Relaxed point defects in Ni7Pt3 (Pmm2)

Each is one defect in a periodic cell, named by the atoms that it adds and removes. Nearby atoms may have rearranged, and its site needn't be the most stable one. Unless it was free, the lattice is the bulk crystal's, which may come from another functional.

One interstitial Ga atom (GaNi56Pt24, net moment 52.2 μB), relaxed in r2SCAN with the lattice free:
81
Lattice="-5.3087 -7.1144 0.0047 0 14.2289 -0.0001 0.0118 7.1143 -13.1619" pbc="T T T"
Ni -4.094 5.098 -12.064
Ni -4.094 9.125 -12.064
Ni -3.944 1.833 -12.019
Ni -1.359 5.382 -11.959
Ni -1.359 8.841 -11.959
Ni -3.944 12.391 -12.02
Ni -1.392 12.389 -11.981
Ni -1.392 16.063 -11.981
Ni -3.491 7.112 -11.275
Ni -4.973 -0.003 -10.918
Ni -2.689 3.564 -10.795
Ni -2.689 10.66 -10.795
Ni -0.036 10.655 -10.811
Ni -2.654 14.226 -10.791
Ni -0.036 17.797 -10.811
Ni -0.313 14.226 -10.672
Ni -1.718 7.112 -10.238
Ni -4.002 1.794 -9.585
Ni -3.994 5.356 -9.595
Ni -3.994 8.867 -9.595
Ni -4.002 12.429 -9.585
Ni -1.385 12.396 -9.552
Ni -1.385 16.056 -9.552
Ni -1.313 5.075 -9.5
Ni -1.313 9.149 -9.5
Ni -0.04 7.112 -8.424
Ni -2.674 14.226 -8.375
Ni -2.717 3.54 -8.344
Ni -5.28 3.602 -8.337
Ni -5.28 10.621 -8.337
Ni -2.717 10.683 -8.344
Ni -0.043 14.226 -8.339
Ni -2.74 7.112 -8.235
Pt -4.014 1.754 -7.023
Pt -4.019 5.335 -6.988
Pt -1.349 5.324 -7.002
Pt -4.019 8.889 -6.988
Pt -1.349 8.9 -7.002
Pt -1.365 12.433 -7.008
Pt -4.014 12.47 -7.023
Pt -1.365 16.02 -7.008
Ni -2.685 -0.003 -5.624
Ni -2.691 3.55 -5.628
Ni -0.027 3.559 -5.617
Ni -2.671 7.112 -5.604
Ni -0.043 7.112 -5.649
Ni -2.691 10.673 -5.628
Ni -0.027 10.664 -5.617
Ni -0.036 14.226 -5.614
Pt -1.361 1.779 -4.252
Pt -1.361 12.444 -4.252
Pt -4.026 -1.773 -4.245
Pt -4.026 1.768 -4.245
Pt -4.002 5.331 -4.242
Pt -1.352 5.343 -4.225
Pt -4.002 8.893 -4.242
Pt -1.352 8.881 -4.225
Pt -2.719 -0.003 -2.661
Ga -0.03 7.112 -2.73
Pt -0.033 3.545 -2.606
Pt -2.685 3.554 -2.611
Pt -2.645 7.112 -2.585
Pt -2.685 10.67 -2.611
Pt -0.033 10.678 -2.606
Pt -0.023 14.226 -2.621
Ni -3.999 -1.807 -1.319
Ni -3.999 1.802 -1.319
Ni -1.364 1.765 -1.293
Ni -4.007 5.331 -1.282
Ni -1.373 5.307 -1.286
Ni -4.007 8.893 -1.282
Ni -1.373 8.917 -1.287
Ni -1.364 12.458 -1.293
Ni -2.608 -0.003 -0.186
Ni -2.661 3.546 -0.057
Ni -0.089 3.469 -0.07
Pt -0.018 7.112 -0.059
Ni -2.661 10.678 -0.057
Ni -0.089 10.755 -0.07
Ni -0.014 14.226 -0.086
Ni -2.7 7.112 -0.043
